Relaxed structures from a DFT study of C2H4 adsorbed on bare rutile SnO2(110)

They can include metastable forms and reference structures, such as a clean host or a free molecule. Learned potentials proposed many of the starting structures, and made any amorphous part.

A slab (C2H4O96Sn48), relaxed in r2SCAN+rVV10 with the first 72 atoms held:
150
Lattice="11.7086 0 0 4.0184 10.9974 0 0 0 34" pbc="T T F"
O 7.163 0.916 5
O 9.784 2.749 5
O 12.405 4.582 5
O 3.318 6.415 5
O 5.939 8.248 5
O 8.56 10.081 5
Sn 5.852 0 6.164
Sn 8.473 1.833 6.164
Sn 11.095 3.666 6.164
Sn 13.716 5.498 6.164
Sn 4.628 7.331 6.164
Sn 7.25 9.164 6.164
O 9.682 0.104 6.285
O 4.644 1.728 6.286
O 12.303 1.937 6.285
O 7.265 3.561 6.286
O 3.216 3.77 6.285
O 9.886 5.394 6.286
O 5.837 5.603 6.285
O 12.507 7.226 6.286
O 8.458 7.436 6.285
O 3.42 9.059 6.286
O 11.079 9.269 6.285
O 6.041 10.892 6.286
Sn 11.706 0 6.57
Sn 2.619 1.833 6.57
Sn 5.24 3.666 6.57
Sn 7.861 5.498 6.57
Sn 10.482 7.331 6.57
Sn 13.104 9.164 6.57
O 7.163 0.916 7.616
O 9.784 2.749 7.616
O 12.405 4.582 7.616
O 3.318 6.415 7.616
O 5.939 8.248 7.616
O 8.56 10.08 7.616
O 11.706 0 8.556
O 2.619 1.833 8.556
O 5.24 3.666 8.556
O 7.861 5.499 8.556
O 10.482 7.332 8.556
O 13.103 9.165 8.556
Sn 7.163 0.916 9.634
Sn 9.784 2.749 9.634
Sn 12.405 4.582 9.634
Sn 3.317 6.415 9.634
Sn 5.939 8.248 9.634
Sn 8.56 10.081 9.634
O 9.226 0.756 9.745
O 5.099 1.077 9.744
O 11.848 2.589 9.745
O 7.72 2.91 9.744
O 2.76 4.421 9.745
O 10.341 4.743 9.744
O 5.381 6.254 9.745
O 12.962 6.576 9.744
O 8.002 8.087 9.745
O 3.875 8.409 9.744
O 10.623 9.92 9.745
O 6.496 10.242 9.744
Sn 1.308 0.916 9.898
Sn 3.929 2.749 9.898
Sn 6.551 4.582 9.898
Sn 9.172 6.415 9.898
Sn 11.793 8.248 9.898
Sn 14.414 10.081 9.898
O 11.706 0 11.166
O 2.619 1.833 11.166
O 5.24 3.666 11.166
O 7.861 5.498 11.166
O 10.482 7.331 11.166
O 13.104 9.164 11.166
O 7.177 0.958 11.722
O 12.361 4.584 11.724
O 3.319 6.421 11.713
O 5.937 8.25 11.72
O 8.552 10.08 11.711
O 9.77 2.769 11.757
Sn 5.855 0.008 12.951
Sn 13.706 5.498 12.956
Sn 4.621 7.338 12.986
Sn 7.245 9.172 12.987
O 9.647 0.163 13.144
O 4.675 1.673 13.145
Sn 8.49 1.853 13.067
O 12.261 1.99 13.144
Sn 11.071 3.657 13.066
O 3.169 3.827 13.091
O 5.796 5.666 13.139
O 12.549 7.178 13.142
O 8.413 7.494 13.142
O 3.455 9.005 13.148
O 11.041 9.331 13.088
O 6.08 10.84 13.148
O 7.29 3.524 13.196
Sn 5.221 3.669 13.225
O 9.91 5.356 13.2
Sn 7.852 5.509 13.243
Sn 10.487 7.349 13.22
Sn 11.702 0.006 13.255
Sn 2.61 1.841 13.251
Sn 13.098 9.176 13.251
O 7.15 0.857 14.298
O 12.458 4.578 14.306
O 3.329 6.402 14.325
O 5.942 8.241 14.33
O 8.568 10.066 14.322
O 9.79 2.746 14.451
O 5.114 3.727 15.233
O 10.479 7.463 15.227
O 2.606 1.855 15.272
O 7.795 5.589 15.3
O 13.088 9.181 15.272
O 4.027 10.982 15.274
Sn 7.139 0.897 16.273
O 7.616 2.848 16.315
Sn 12.431 4.597 16.283
Sn 3.332 6.42 16.31
Sn 5.922 8.271 16.309
Sn 8.548 10.074 16.306
O 10.436 4.815 16.373
O 9.122 0.795 16.594
O 5.111 1.019 16.561
O 11.842 2.7 16.606
Sn 9.734 2.818 16.57
Sn 6.492 4.524 16.579
Sn 9.243 6.462 16.559
O 13.015 6.545 16.566
O 3.91 8.356 16.6
O 10.557 9.968 16.648
O 6.532 10.192 16.6
Sn 1.281 0.955 16.715
Sn 3.908 2.74 16.734
O 2.739 4.5 16.658
O 5.382 6.315 16.665
O 7.946 8.115 16.652
Sn 11.811 8.267 16.734
Sn 14.387 10.12 16.714
O 8.036 5.277 17.83
O 11.682 0.034 17.884
O 2.626 1.806 17.904
O 5.271 3.658 17.868
O 10.468 7.314 17.86
O 13.126 9.151 17.904
C 9.286 3.222 18.668
C 8.691 4.601 18.95
H 8.603 2.422 18.956
H 10.209 3.088 19.234
H 9.471 5.292 19.277
H 7.935 4.531 19.734
